Relaxed crystal structures

CsS3 (P-1), relaxed in r2SCAN:
{"group": "P-1", "cell": {"a": 4.742, "b": 9.331, "c": 11.632, "alpha": 85.08, "beta": 84.69, "gamma": 89.64}, "sites": [["Cs", "2i", 0.0459, 0.327, 0.4034], ["Cs", "2i", 0.1082, 0.6928, 0.1132], ["S", "2i", 0.2025, 0.0133, 0.7093], ["S", "2i", 0.369, 0.2102, 0.136], ["S", "2i", 0.3569, 0.9642, 0.8709], ["S", "2i", 0.4207, 0.6108, 0.8301], ["S", "2i", 0.4634, 0.3479, 0.6475], ["S", "2i", 0.4866, 0.1402, 0.6022]]}

In6Se7 (P21/m), relaxed in HSEsol:
{"group": "P2_1/m", "cell": {"a": 9.386, "b": 4.045, "c": 17.607, "beta": 100.66}, "sites": [["In", "2e", 0.0162, 0.25, 0.105], ["In", "2e", 0.0685, 0.25, 0.6265], ["In", "2e", 0.3279, 0.25, 0.9674], ["In", "2e", 0.4715, 0.25, 0.7732], ["In", "2e", 0.6482, 0.25, 0.4527], ["In", "2e", 0.8169, 0.25, 0.6869], ["Se", "2e", 0.1231, 0.25, 0.8419], ["Se", "2e", 0.1638, 0.25, 0.4952], ["Se", "2e", 0.2417, 0.25, 0.2263], ["Se", "2e", 0.5307, 0.25, 0.0926], ["Se", "2e", 0.5562, 0.25, 0.5916], ["Se", "2e", 0.7538, 0.25, 0.3193], ["Se", "2e", 0.8319, 0.25, 0.968]]}
